Relaxed structures: I4/mmm K2MgH4(001) on Fd-3m C(100)

2 cells of K2MgH4(001) on 5 of C(100), with [110] along [01-3]; the film is strained by −0.2% and −0.2% in the plane and +0.3% along its normal. The learned potential PET-MAD placed the film on the substrate, for up to three pairs of terminations. DFT then relaxed up to 6 Å on each side of the interface, with the rest of the substrate held and the rest of the film rigid, and the same atoms of each slab alone.

The interface (80 C, 34 H, 12 K and 6 Mg atoms), relaxed in r2SCAN+rVV10:
132
Lattice="2.5165 5.0329 0 -5.0329 2.5165 0 0 0 48" pbc="T T F"
H -0.246 1.26 6.861
H -2.762 3.776 6.861
H -0.246 3.776 6.861
H -2.762 6.292 6.861
H -0.246 6.293 6.861
H -1.362 1.256 7.626
H -3.878 3.772 7.626
H -1.362 3.772 7.626
H 1.154 3.772 7.626
H -1.362 6.288 7.626
C -2.368 1.259 7.878
C 0.148 1.259 7.878
C -2.368 3.776 7.878
C 0.148 3.776 7.878
C -2.368 6.292 7.878
C -2.522 2.517 8.713
C -0.005 2.517 8.713
C -2.522 5.034 8.713
C -0.005 5.033 8.713
C 2.511 5.034 8.713
C -3.776 2.517 9.612
C -1.26 2.517 9.612
C 1.256 2.517 9.612
C -1.26 5.033 9.612
C 1.256 5.033 9.612
C -1.258 1.258 10.495
C -3.774 3.774 10.495
C -1.258 3.775 10.495
C 1.259 3.775 10.495
C -1.258 6.291 10.495
C -2.517 1.258 11.383
C 0 1.258 11.383
C -2.517 3.774 11.383
C 0 3.774 11.383
C -2.517 6.291 11.383
C 0 0 12.269
C -2.517 2.517 12.269
C 0 2.517 12.269
C -2.517 5.033 12.269
C 0 5.033 12.269
C -3.775 2.517 13.159
C -1.258 2.517 13.159
C 1.258 2.517 13.159
C -1.258 5.033 13.159
C 1.258 5.033 13.159
C -1.258 1.258 14.049
C -3.775 3.775 14.049
C -1.258 3.775 14.049
C 1.258 3.775 14.049
C -1.258 6.291 14.049
C -2.516 1.258 14.938
C 0 1.258 14.938
C -2.517 3.775 14.938
C 0 3.775 14.938
C -2.517 6.291 14.938
C 0 0 15.828
C -2.517 2.517 15.828
C 0 2.517 15.828
C -2.517 5.033 15.828
C 0 5.033 15.828
C -3.775 2.517 16.718
C -1.258 2.517 16.718
C 1.258 2.517 16.718
C -1.258 5.033 16.718
C 1.258 5.033 16.718
C -1.265 1.27 17.615
C -3.77 3.772 17.596
C -1.258 3.775 17.614
C 1.254 3.778 17.596
C -1.252 6.279 17.615
C 0.004 1.286 18.462
C -2.518 3.733 18.507
C 0.003 3.816 18.507
C -2.52 6.263 18.461
C -2.517 1.258 18.559
C -5.031 2.516 19.259
C 0.01 2.608 19.365
C -2.523 4.941 19.364
C -2.523 2.492 19.484
C 0.008 5.057 19.485
C -3.868 2.504 20.294
C -3.772 5.034 20.286
C 1.351 5.042 20.294
C -1.195 2.561 20.367
C -1.303 4.988 20.374
C -0.679 1.272 20.991
C -4.314 3.778 20.972
C 1.798 3.769 20.964
C -1.837 6.274 20.997
C -1.206 3.777 21.273
H -2.083 3.721 21.949
K -0.097 6.138 23.285
K 1.021 2.569 23.536
H 2.343 5.019 23.891
H -0.827 1.94 25.746
H 0.381 4.362 25.742
Mg 2.355 5.015 25.697
H -2.05 5.574 25.747
H -3.259 3.158 25.758
Mg -1.443 3.757 26
K 1.075 2.501 27.698
H 2.337 5.014 27.711
K -0.178 6.27 27.684
H -1.439 3.757 27.899
H 1.061 2.494 30.51
H -0.197 6.269 30.51
K -1.455 3.753 30.56
K 2.32 5.011 30.56
H -0.826 1.865 32.514
Mg 1.061 2.494 32.514
H -3.342 3.123 32.514
H 0.432 4.382 32.514
H -2.084 5.64 32.514
Mg -0.197 6.269 32.514
H 1.061 2.494 34.518
K -1.455 3.753 34.468
K 2.32 5.011 34.468
H -0.197 6.269 34.518
H -1.456 3.751 37.219
H 2.319 5.009 37.219
K 1.056 2.491 37.284
K -0.202 6.266 37.284
H -0.826 1.864 39.202
H -3.345 3.122 39.2
Mg -1.458 3.75 39.217
H 0.43 4.38 39.2
Mg 2.317 5.008 39.217
H -2.084 5.639 39.202
K 1.058 2.488 41.159
H -1.46 3.747 41.198
H 2.315 5.005 41.198
K -0.2 6.263 41.159

The strained slab of I4/mmm K2MgH4(001) alone (24 H, 12 K and 6 Mg atoms), relaxed in r2SCAN+rVV10:
42
Lattice="2.5165 5.0329 0 -5.0329 2.5165 0 0 0 30.72" pbc="T T F"
K 1 2.479 6.702
H -1.517 3.737 6.653
H 2.257 4.997 6.653
K -0.259 6.255 6.701
Mg -1.516 3.739 8.648
Mg 2.258 4.997 8.648
H -0.887 1.851 8.652
H -3.404 3.109 8.652
H 0.371 4.368 8.652
H -2.146 5.626 8.651
K 0.999 2.48 10.593
H -1.517 3.738 10.646
H 2.258 4.997 10.645
K -0.259 6.255 10.594
H 0.994 2.479 13.349
H -0.265 6.254 13.349
K -1.523 3.737 13.399
K 2.252 4.995 13.399
H -0.894 1.85 15.353
Mg 0.994 2.479 15.353
H -3.41 3.108 15.353
H 0.364 4.366 15.353
H -2.152 5.625 15.353
Mg -0.265 6.254 15.353
K -1.523 3.737 17.307
K 2.252 4.995 17.307
H 0.994 2.479 17.357
H -0.265 6.254 17.357
K 0.989 2.476 20.123
H -1.524 3.736 20.058
H 2.251 4.994 20.058
K -0.27 6.25 20.123
H -0.894 1.849 22.041
H -3.413 3.107 22.039
H 0.362 4.365 22.039
H -2.152 5.624 22.041
Mg -1.526 3.734 22.056
Mg 2.249 4.992 22.056
K 0.99 2.473 23.997
H -1.527 3.731 24.037
H 2.247 4.989 24.037
K -0.268 6.247 23.997
